Relaxed crystal structures

Nb24O25 (Pm-3m), relaxed in r2SCAN:
{"group": "Pm-3m", "cell": {"a": 8.462}, "sites": [["Nb", "6e", 0.2761, 0, 0], ["Nb", "12h", 0.2472, 0.5, 0], ["Nb", "6f", 0.2552, 0.5, 0.5], ["O", "12i", 0, 0.2499, 0.2499], ["O", "12j", 0.5, 0.2509, 0.2509], ["O", "1a", 0, 0, 0]]}

Nb24O25 (P4/mmm), relaxed in r2SCAN:
{"group": "P4/mmm", "cell": {"a": 11.976, "c": 4.227}, "sites": [["Nb", "1b", 0, 0, 0.5], ["Nb", "4k", 0.2502, 0.2502, 0.5], ["Nb", "2e", 0, 0.5, 0.5], ["Nb", "1d", 0.5, 0.5, 0.5], ["Nb", "4j", 0.138, 0.138, 0], ["Nb", "4j", 0.3762, 0.3762, 0], ["Nb", "8p", 0.3751, 0.1245, 0], ["O", "4k", 0.1276, 0.1276, 0.5], ["O", "4k", 0.3754, 0.3754, 0.5], ["O", "8q", 0.3766, 0.1261, 0.5], ["O", "4l", 0.2492, 0, 0], ["O", "4n", 0.2499, 0.5, 0], ["O", "1a", 0, 0, 0]]}

Ag2Nb7O19 (C2), relaxed in r2SCAN:
{"group": "C2", "cell": {"a": 11.227, "b": 6.074, "c": 20.41, "beta": 101.13}, "sites": [["Ag", "4c", 0.0506, 0, 0.244], ["Ag", "4c", 0.1206, 0.4717, 0.7485], ["Nb", "4c", 0.0321, 0.137, 0.5955], ["Nb", "4c", 0.035, 0.3492, 0.095], ["Nb", "4c", 0.1391, 0.801, 0.8981], ["Nb", "4c", 0.1439, 0.6844, 0.4065], ["Nb", "4c", 0.2055, 0.8027, 0.0884], ["Nb", "4c", 0.207, 0.6845, 0.5949], ["Nb", "4c", 0.2311, 0.5027, 0.2525], ["O", "2a", 0, 0.342, 0], ["O", "2b", 0, 0.1358, 0.5], ["O", "4c", 0.0311, 0.7889, 0.5981], ["O", "4c", 0.033, 0.6983, 0.0959], ["O", "4c", 0.0705, 0.0815, 0.8926], ["O", "4c", 0.0781, 0.4008, 0.4001], ["O", "4c", 0.0939, 0.3755, 0.1963], ["O", "4c", 0.0985, 0.1478, 0.6974], ["O", "4c", 0.1315, 0.4628, 0.8956], ["O", "4c", 0.1328, 0.0187, 0.3912], ["O", "4c", 0.1427, 0.7858, 0.801], ["O", "4c", 0.1437, 0.4055, 0.5945], ["O", "4c", 0.1443, 0.6751, 0.3036], ["O", "4c", 0.1477, 0.085, 0.0982], ["O", "4c", 0.1909, 0.7785, 0.9964], ["O", "4c", 0.1941, 0.7155, 0.4991], ["O", "4c", 0.1993, 0.0212, 0.5924], ["O", "4c", 0.2026, 0.4673, 0.0918], ["O", "4c", 0.242, 0.7366, 0.6926], ["O", "4c", 0.2471, 0.2393, 0.8097]]}

TaNb29O31 (P4), relaxed in r2SCAN:
{"group": "P4", "cell": {"a": 13.337, "c": 4.243}, "sites": [["Ta", "1a", 0, 0, 0.4184], ["Nb", "4d", 0.2999, 0.9, 0.4978], ["Nb", "4d", 0.4004, 0.2001, 0.4976], ["Nb", "1b", 0.5, 0.5, 0.4963], ["Nb", "4d", 0.1581, 0.9473, 0.0054], ["Nb", "4d", 0.4495, 0.8502, 0.0025], ["Nb", "4d", 0.35, 0.0502, 0.002], ["Nb", "4d", 0.2497, 0.2501, 0.0019], ["Nb", "4d", 0.4501, 0.3501, 0.0028], ["O", "4d", 0.1481, 0.9507, 0.5047], ["O", "4d", 0.4498, 0.85, 0.5025], ["O", "4d", 0.3507, 0.0499, 0.5024], ["O", "4d", 0.2503, 0.2505, 0.5021], ["O", "4d", 0.4504, 0.3501, 0.5024], ["O", "4d", 0.2011, 0.1006, 0.9916], ["O", "2c", 0, 0.5, 0.9986], ["O", "4d", 0.3002, 0.4, 0.9984], ["O", "1a", 0, 0, 0.8966]]}

Nb38WO40 (P4), relaxed in r2SCAN:
{"group": "P4", "cell": {"a": 15.206, "c": 4.231}, "sites": [["W", "1a", 0, 0, 0.399], ["Nb", "4d", 0.2304, 0.8463, 0.4995], ["Nb", "4d", 0.385, 0.077, 0.5], ["Nb", "4d", 0.4617, 0.6923, 0.4992], ["Nb", "4d", 0.1199, 0.9202, 0.0021], ["Nb", "4d", 0.3457, 0.7698, 0.0034], ["Nb", "4d", 0.3076, 0.962, 0.0012], ["Nb", "4d", 0.2686, 0.154, 0.0007], ["Nb", "4d", 0.4617, 0.1927, 0.0023], ["Nb", "4d", 0.423, 0.3846, 0.002], ["Nb", "2c", 0, 0.5, 0.002], ["O", "4d", 0.1154, 0.9235, 0.5068], ["O", "4d", 0.3464, 0.7694, 0.5029], ["O", "4d", 0.3084, 0.9615, 0.5014], ["O", "4d", 0.2699, 0.1543, 0.5011], ["O", "4d", 0.4617, 0.1922, 0.502], ["O", "4d", 0.4229, 0.3846, 0.5019], ["O", "2c", 0, 0.5, 0.5015], ["O", "4d", 0.1936, 0.0387, 0.9915], ["O", "4d", 0.4232, 0.8847, 1.0004], ["O", "4d", 0.3463, 0.2693, 1.0004], ["O", "1b", 0.5, 0.5, 1.0006], ["O", "1a", 0, 0, 0.8724]]}

Ba7Nb28O43 (P2/m), relaxed in r2SCAN:
{"group": "P2/m", "cell": {"a": 9.388, "b": 8.254, "c": 13.275, "beta": 98.13}, "sites": [["Ba", "2n", 0.7062, 0.5, 0.0742], ["Ba", "2n", 0.1468, 0.5, 0.2212], ["Ba", "2n", 0.5719, 0.5, 0.3575], ["Ba", "1f", 0, 0.5, 0.5], ["Nb", "2i", 0, 0.2621, 0], ["Nb", "4o", 0.4263, 0.246, 0.1429], ["Nb", "4o", 0.8573, 0.2467, 0.285], ["Nb", "4o", 0.2861, 0.2457, 0.4296], ["Nb", "2m", 0.2307, 0, 0.0773], ["Nb", "2m", 0.6453, 0, 0.215], ["Nb", "2m", 0.0708, 0, 0.3571], ["Nb", "1g", 0.5, 0, 0.5], ["Nb", "2m", 0.9226, 0, 0.1542], ["Nb", "1d", 0.5, 0, 0], ["Nb", "2m", 0.3568, 0, 0.2855], ["Nb", "2m", 0.7853, 0, 0.4288], ["O", "2m", 0.7158, 0, 0.0709], ["O", "2m", 0.1419, 0, 0.2133], ["O", "2m", 0.5712, 0, 0.3571], ["O", "1c", 0, 0, 0.5], ["O", "4o", 0.2144, 0.2582, 0.0718], ["O", "4o", 0.6421, 0.2562, 0.215], ["O", "4o", 0.0718, 0.2564, 0.3582], ["O", "2l", 0.5, 0.2564, 0.5], ["O", "4o", 0.9285, 0.258, 0.1435], ["O", "2j", 0.5, 0.2564, 0], ["O", "4o", 0.3574, 0.2564, 0.2865], ["O", "4o", 0.7853, 0.2562, 0.4283], ["O", "1b", 0, 0.5, 0], ["O", "2n", 0.4277, 0.5, 0.1425], ["O", "2n", 0.8576, 0.5, 0.2851], ["O", "2n", 0.2855, 0.5, 0.4291], ["O", "1a", 0, 0, 0]]}

TaNb38O40 (P4), relaxed in r2SCAN:
{"group": "P4", "cell": {"a": 15.206, "c": 4.236}, "sites": [["Ta", "1a", 0, 0, 0.4189], ["Nb", "4d", 0.2309, 0.8461, 0.4987], ["Nb", "4d", 0.3851, 0.0771, 0.4984], ["Nb", "4d", 0.4616, 0.6922, 0.498], ["Nb", "4d", 0.1216, 0.9191, 0.0056], ["Nb", "4d", 0.3459, 0.7696, 0.0031], ["Nb", "4d", 0.3078, 0.9619, 0.0015], ["Nb", "4d", 0.2689, 0.154, 0.0014], ["Nb", "4d", 0.4616, 0.1926, 0.0021], ["Nb", "4d", 0.4228, 0.3847, 0.0019], ["Nb", "2c", 0, 0.5, 0.002], ["O", "4d", 0.1141, 0.9242, 0.5047], ["O", "4d", 0.3463, 0.7694, 0.5028], ["O", "4d", 0.3082, 0.9615, 0.5019], ["O", "4d", 0.2696, 0.1543, 0.502], ["O", "4d", 0.4618, 0.1924, 0.502], ["O", "4d", 0.423, 0.3846, 0.5018], ["O", "2c", 0, 0.5, 0.5016], ["O", "4d", 0.1933, 0.0387, 0.9915], ["O", "4d", 0.4232, 0.8846, 0.9989], ["O", "4d", 0.3462, 0.2694, 0.9989], ["O", "1b", 0.5, 0.5, 0.9992], ["O", "1a", 0, 0, 0.8978]]}

TaNb38O40 (P1), relaxed in r2SCAN:
{"group": "P1", "cell": {"a": 12.679, "b": 12.672, "c": 7.318, "alpha": 101.11, "beta": 101.04, "gamma": 116.4}, "sites": [["Ta", "1a", 0.1697, 0.0427, 0.2545], ["Nb", "1a", 0.8327, 0.9576, 0.749], ["Nb", "1a", 0.9568, 0.1255, 0.2089], ["Nb", "1a", 0.0416, 0.8739, 0.7885], ["Nb", "1a", 0.8731, 0.8315, 0.0826], ["Nb", "1a", 0.1252, 0.1681, 0.9147], ["Nb", "1a", 0.464, 0.1164, 0.6955], ["Nb", "1a", 0.77, 0.1923, 0.1536], ["Nb", "1a", 0.0771, 0.2686, 0.6141], ["Nb", "1a", 0.3845, 0.3455, 0.0788], ["Nb", "1a", 0.6929, 0.4234, 0.538], ["Nb", "1a", 0.0007, 0.5, 0.0003], ["Nb", "1a", 0.3083, 0.5774, 0.4636], ["Nb", "1a", 0.6151, 0.6535, 0.9228], ["Nb", "1a", 0.9241, 0.7315, 0.384], ["Nb", "1a", 0.2305, 0.8084, 0.8485], ["Nb", "1a", 0.5376, 0.8839, 0.3066], ["Nb", "1a", 0.2694, 0.1919, 0.6544], ["Nb", "1a", 0.5775, 0.2692, 0.1143], ["Nb", "1a", 0.8841, 0.3468, 0.5777], ["Nb", "1a", 0.1919, 0.4221, 0.0387], ["Nb", "1a", 0.4998, 0.5001, 0.5001], ["Nb", "1a", 0.8078, 0.5778, 0.9607], ["Nb", "1a", 0.1159, 0.653, 0.4218], ["Nb", "1a", 0.4225, 0.7306, 0.8853], ["Nb", "1a", 0.7308, 0.808, 0.3463], ["Nb", "1a", 0.3464, 0.9615, 0.2691], ["Nb", "1a", 0.6542, 0.0385, 0.7313], ["Nb", "1a", 0.193, 0.9239, 0.5389], ["Nb", "1a", 0.5002, 0.0001, -0.0001], ["Nb", "1a", 0.8074, 0.0761, 0.4616], ["Nb", "1a", 0.4227, 0.2301, 0.3843], ["Nb", "1a", 0.7308, 0.308, 0.8453], ["Nb", "1a", 0.0387, 0.3846, 0.3068], ["Nb", "1a", 0.3469, 0.4628, 0.7691], ["Nb", "1a", 0.6531, 0.5373, 0.2309], ["Nb", "1a", 0.9611, 0.6154, 0.6926], ["Nb", "1a", 0.2689, 0.6917, 0.1545], ["Nb", "1a", 0.5778, 0.7701, 0.6162], ["O", "1a", 0.1159, 0.1527, 0.4179], ["O", "1a", 0.4238, 0.2317, 0.8851], ["O", "1a", 0.7309, 0.3077, 0.3454], ["O", "1a", 0.0388, 0.3848, 0.8068], ["O", "1a", 0.3462, 0.4619, 0.2697], ["O", "1a", 0.6532, 0.5376, 0.73], ["O", "1a", 0.9615, 0.615, 0.1917], ["O", "1a", 0.2689, 0.6928, 0.6553], ["O", "1a", 0.576, 0.768, 0.1153], ["O", "1a", 0.8842, 0.8455, 0.5776], ["O", "1a", 0.1914, 0.9246, 0.0406], ["O", "1a", 0.5001, 0, 0.5002], ["O", "1a", 0.8076, 0.0768, 0.9607], ["O", "1a", 0.0397, 0.886, 0.3034], ["O", "1a", 0.3465, 0.9614, 0.7696], ["O", "1a", 0.6535, 0.0387, 0.231], ["O", "1a", 0.9613, 0.1156, 0.6937], ["O", "1a", 0.2672, 0.1901, 0.1536], ["O", "1a", 0.5771, 0.2695, 0.6147], ["O", "1a", 0.8844, 0.3467, 0.0767], ["O", "1a", 0.192, 0.4234, 0.539], ["O", "1a", 0.4994, 0.4993, 0.0003], ["O", "1a", 0.8083, 0.5768, 0.4599], ["O", "1a", 0.1156, 0.6536, 0.923], ["O", "1a", 0.4231, 0.7306, 0.3853], ["O", "1a", 0.7303, 0.8073, 0.8461], ["O", "1a", 0.8457, 0.9612, 0.267], ["O", "1a", 0.155, 0.0387, 0.7344], ["O", "1a", 0.4631, 0.1159, 0.1935], ["O", "1a", 0.7688, 0.1921, 0.6531], ["O", "1a", 0.0767, 0.2688, 0.1157], ["O", "1a", 0.3857, 0.3466, 0.5786], ["O", "1a", 0.6929, 0.4235, 0.0381], ["O", "1a", 0.0003, 0.5001, 0.5003], ["O", "1a", 0.3075, 0.5766, 0.9625], ["O", "1a", 0.615, 0.6535, 0.4228], ["O", "1a", 0.9233, 0.7312, 0.8841], ["O", "1a", 0.2323, 0.8081, 0.3483], ["O", "1a", 0.5379, 0.8843, 0.8077], ["O", "1a", 0.0066, 0.0017, 0.0089]]}

Nb39O40 (R-3), no spin, relaxed in r2SCAN:
{"group": "R-3", "cell": {"a": 21.544, "c": 7.321}, "sites": [["Nb", "9d", 0.5, 0, 0.5], ["Nb", "18f", 0.0127, 0.2174, 0.8342], ["Nb", "18f", 0.0129, 0.7178, 0.8324], ["Nb", "18f", 0.0279, 0.9298, 0.1823], ["Nb", "18f", 0.0386, 0.1537, 0.4999], ["Nb", "18f", 0.0633, 0.5897, 0.1677], ["Nb", "18f", 0.0898, 0.5255, 0.8325], ["O", "3a", 0, 0, 0], ["O", "9e", 0.5, 0, 0], ["O", "18f", 0.0132, 0.2185, 0.3341], ["O", "18f", 0.0127, 0.718, 0.3325], ["O", "18f", 0.0257, 0.9357, 0.6687], ["O", "18f", 0.0385, 0.1537, 0.0004], ["O", "18f", 0.0637, 0.5897, 0.6667], ["O", "18f", 0.0895, 0.5254, 0.3331]]}

TaNb38O40 (P1), relaxed in r2SCAN:
{"group": "P1", "cell": {"a": 15.251, "b": 15.208, "c": 4.226, "alpha": 90.04, "beta": 90.32, "gamma": 90.04}, "sites": [["Ta", "1a", 0.1309, 0.9138, -0.0163], ["Nb", "1a", -0.0083, -0.0006, 0.44], ["Nb", "1a", 0.0845, 0.1278, -0.0107], ["Nb", "1a", 0.8813, 0.0772, 0.0306], ["Nb", "1a", 0.9195, 0.8845, 0.0287], ["Nb", "1a", 0.2317, 0.8461, 0.4927], ["Nb", "1a", 0.1534, 0.2299, 0.4959], ["Nb", "1a", 0.767, 0.1552, 0.5012], ["Nb", "1a", 0.8448, 0.7686, 0.5028], ["Nb", "1a", 0.3859, 0.0775, 0.4957], ["Nb", "1a", 0.9228, 0.3855, 0.5004], ["Nb", "1a", 0.615, 0.9229, 0.5035], ["Nb", "1a", 0.0767, 0.6158, 0.4986], ["Nb", "1a", 0.4614, 0.6919, 0.5006], ["Nb", "1a", 0.3068, 0.4611, 0.4978], ["Nb", "1a", 0.5375, 0.3085, 0.4972], ["Nb", "1a", 0.692, 0.538, 0.5], ["Nb", "1a", 0.3485, 0.7678, -0.004], ["Nb", "1a", 0.2306, 0.3471, -0.0035], ["Nb", "1a", 0.6541, 0.2305, 0.009], ["Nb", "1a", 0.77, 0.6548, 0.0097], ["Nb", "1a", 0.3093, 0.9627, -0.0057], ["Nb", "1a", 0.0374, 0.3084, -0.0034], ["Nb", "1a", 0.691, 0.039, 0.007], ["Nb", "1a", 0.9631, 0.6938, 0.0072], ["Nb", "1a", 0.2694, 0.1529, -0.0059], ["Nb", "1a", 0.8462, 0.2689, 0.0072], ["Nb", "1a", 0.73, 0.8454, 0.0088], ["Nb", "1a", 0.1542, 0.7298, -0.0051], ["Nb", "1a", 0.4612, 0.1929, 0.0017], ["Nb", "1a", 0.8077, 0.4616, 0.0029], ["Nb", "1a", 0.5383, 0.8073, 0.0021], ["Nb", "1a", 0.193, 0.5375, 0.0006], ["Nb", "1a", 0.4228, 0.3844, 0.0017], ["Nb", "1a", 0.6155, 0.4234, 0.0041], ["Nb", "1a", 0.5776, 0.6145, 0.0008], ["Nb", "1a", 0.3851, 0.5774, -0.0015], ["Nb", "1a", -0.0005, 0.501, 0.0017], ["Nb", "1a", 0.5004, -0.0002, 0.002], ["O", "1a", 0.1146, 0.9237, 0.4816], ["O", "1a", 0.076, 0.1144, 0.4885], ["O", "1a", 0.8809, 0.0767, 0.5312], ["O", "1a", 0.9196, 0.8845, 0.5294], ["O", "1a", 0.3468, 0.7691, 0.4965], ["O", "1a", 0.2302, 0.3458, 0.497], ["O", "1a", 0.6524, 0.2317, 0.5075], ["O", "1a", 0.769, 0.6529, 0.5081], ["O", "1a", 0.3115, 0.9604, 0.4945], ["O", "1a", 0.039, 0.3101, 0.4976], ["O", "1a", 0.6913, 0.0387, 0.5082], ["O", "1a", 0.962, 0.6939, 0.5067], ["O", "1a", 0.2708, 0.1553, 0.4948], ["O", "1a", 0.8461, 0.2695, 0.5069], ["O", "1a", 0.7299, 0.846, 0.5094], ["O", "1a", 0.1569, 0.7283, 0.4957], ["O", "1a", 0.4623, 0.1924, 0.5014], ["O", "1a", 0.8077, 0.4621, 0.5032], ["O", "1a", 0.5388, 0.8071, 0.5021], ["O", "1a", 0.1918, 0.5381, 0.5], ["O", "1a", 0.4223, 0.3849, 0.501], ["O", "1a", 0.6155, 0.4227, 0.5037], ["O", "1a", 0.577, 0.6153, 0.5016], ["O", "1a", 0.3848, 0.5762, 0.4988], ["O", "1a", -0.0003, 0.5007, 0.5015], ["O", "1a", 0.5007, 0.0006, 0.5016], ["O", "1a", 0.1916, 0.037, 0.9887], ["O", "1a", 0.9609, 0.1922, 0.9969], ["O", "1a", 0.8034, 0.9614, 1.0028], ["O", "1a", 0.0396, 0.8107, 0.9958], ["O", "1a", 0.4237, 0.8846, 0.998], ["O", "1a", 0.1147, 0.4235, 0.9981], ["O", "1a", 0.5761, 0.1161, 1.0007], ["O", "1a", 0.8848, 0.578, 1.0015], ["O", "1a", 0.3456, 0.2691, 0.9974], ["O", "1a", 0.7307, 0.3464, 1.0012], ["O", "1a", 0.6534, 0.7301, 1.0024], ["O", "1a", 0.2695, 0.6532, 0.9972], ["O", "1a", 0.4998, 0.4997, 0.9997], ["O", "1a", 0.0179, 0.9983, 0.9387]]}

TaNb38O40 (P1), relaxed in r2SCAN:
{"group": "P1", "cell": {"a": 9.454, "b": 10.346, "c": 10.346, "alpha": 80.41, "beta": 79.48, "gamma": 90.01}, "sites": [["Ta", "1a", 0.2124, 0.0854, 0.0423], ["Nb", "1a", 0.7891, 0.9152, 0.958], ["Nb", "1a", 0.8719, 0.1684, 0.084], ["Nb", "1a", 0.1267, 0.8311, 0.9156], ["Nb", "1a", 0.9568, 0.8727, 0.2111], ["Nb", "1a", 0.0415, 0.1268, 0.7885], ["Nb", "1a", 0.5796, 0.2309, 0.1156], ["Nb", "1a", 0.9618, 0.3825, 0.1919], ["Nb", "1a", 0.3486, 0.5382, 0.2704], ["Nb", "1a", 0.7308, 0.6922, 0.3454], ["Nb", "1a", 0.114, 0.846, 0.4202], ["Nb", "1a", 0.5005, 0.0002, 0.5003], ["Nb", "1a", 0.8864, 0.155, 0.5789], ["Nb", "1a", 0.2691, 0.3073, 0.6556], ["Nb", "1a", 0.6522, 0.4628, 0.7301], ["Nb", "1a", 0.0391, 0.6172, 0.8074], ["Nb", "1a", 0.4205, 0.7703, 0.8849], ["Nb", "1a", 0.2678, 0.307, 0.154], ["Nb", "1a", 0.6534, 0.4602, 0.2301], ["Nb", "1a", 0.0377, 0.6164, 0.3072], ["Nb", "1a", 0.4227, 0.7683, 0.3852], ["Nb", "1a", 0.8081, 0.9219, 0.4598], ["Nb", "1a", 0.1912, 0.0784, 0.5403], ["Nb", "1a", 0.577, 0.2316, 0.6148], ["Nb", "1a", 0.9619, 0.3837, 0.6927], ["Nb", "1a", 0.3464, 0.5403, 0.7701], ["Nb", "1a", 0.7325, 0.6936, 0.8462], ["Nb", "1a", 0.5002, 0.0005, 0.0002], ["Nb", "1a", 0.3446, 0.0379, 0.27], ["Nb", "1a", 0.7311, 0.1917, 0.3448], ["Nb", "1a", 0.1151, 0.346, 0.424], ["Nb", "1a", 0.4998, 0.5001, 0.5], ["Nb", "1a", 0.8847, 0.6543, 0.576], ["Nb", "1a", 0.2686, 0.8084, 0.6553], ["Nb", "1a", 0.6557, 0.9627, 0.73], ["Nb", "1a", 0.4224, 0.2703, 0.8828], ["Nb", "1a", 0.8071, 0.4206, 0.9633], ["Nb", "1a", 0.1927, 0.5798, 0.0365], ["Nb", "1a", 0.5777, 0.73, 0.1176], ["O", "1a", 0.0771, 0.2275, 0.1141], ["O", "1a", 0.4606, 0.3836, 0.1926], ["O", "1a", 0.8461, 0.5364, 0.2697], ["O", "1a", 0.2308, 0.6913, 0.3469], ["O", "1a", 0.6146, 0.8453, 0.4241], ["O", "1a", 0, 0.0002, 0.4995], ["O", "1a", 0.3849, 0.1547, 0.5762], ["O", "1a", 0.7688, 0.3093, 0.6528], ["O", "1a", 0.1543, 0.4629, 0.7301], ["O", "1a", 0.5389, 0.6173, 0.8078], ["O", "1a", 0.9237, 0.7704, 0.8847], ["O", "1a", 0.3057, 0.926, 0.9626], ["O", "1a", 0.692, 0.0761, 0.0384], ["O", "1a", 0.1529, 0.963, 0.2274], ["O", "1a", 0.537, 0.1154, 0.3082], ["O", "1a", 0.9225, 0.2692, 0.3852], ["O", "1a", 0.3075, 0.4226, 0.4629], ["O", "1a", 0.692, 0.5773, 0.5379], ["O", "1a", 0.0777, 0.7313, 0.6137], ["O", "1a", 0.4625, 0.8851, 0.6923], ["O", "1a", 0.8467, 0.0384, 0.7699], ["O", "1a", 0.2291, 0.1906, 0.8488], ["O", "1a", 0.6143, 0.3471, 0.9226], ["O", "1a", 0.0002, 0.4998, -0.0002], ["O", "1a", 0.3853, 0.6536, 0.0777], ["O", "1a", 0.7694, 0.8077, 0.1537], ["O", "1a", 0.846, 0.0378, 0.2684], ["O", "1a", 0.2314, 0.1925, 0.3474], ["O", "1a", 0.6158, 0.3461, 0.4229], ["O", "1a", 0.0001, 0.5002, 0.5], ["O", "1a", 0.3844, 0.6543, 0.5774], ["O", "1a", 0.7691, 0.808, 0.6528], ["O", "1a", 0.1537, 0.9623, 0.7315], ["O", "1a", 0.5393, 0.1164, 0.8073], ["O", "1a", 0.9231, 0.2687, 0.8848], ["O", "1a", 0.3081, 0.4243, 0.962], ["O", "1a", 0.6923, 0.5764, 0.0382], ["O", "1a", 0.0766, 0.7315, 0.1151], ["O", "1a", 0.4616, 0.8842, 0.193], ["O", "1a", 0.0052, 0.002, 0.001]]}

Nb36O37 (Cmmm), relaxed in r2SCAN:
{"group": "Cmmm", "cell": {"a": 11.969, "b": 8.441, "c": 17.929}, "sites": [["Nb", "4i", 0, 0.2747, 0], ["Nb", "8m", 0.25, 0.25, 0.1668], ["Nb", "8n", 0, 0.2514, 0.3337], ["Nb", "4f", 0.25, 0.25, 0.5], ["Nb", "8o", 0.1366, 0, 0.0912], ["Nb", "8o", 0.3746, 0, 0.0835], ["Nb", "8o", 0.1244, 0, 0.2499], ["Nb", "8o", 0.3768, 0, 0.2526], ["Nb", "8o", 0.1256, 0, 0.4176], ["Nb", "8o", 0.3751, 0, 0.4163], ["O", "16r", 0.1236, 0.2493, 0.0841], ["O", "16r", 0.1256, 0.25, 0.251], ["O", "16r", 0.1248, 0.2499, 0.417], ["O", "4g", 0.2483, 0, 0], ["O", "4k", 0, 0, 0.1668], ["O", "4l", 0, 0.5, 0.1678], ["O", "8o", 0.2494, 0, 0.3338], ["O", "2d", 0, 0, 0.5], ["O", "2c", 0.5, 0, 0.5], ["O", "2a", 0, 0, 0]]}
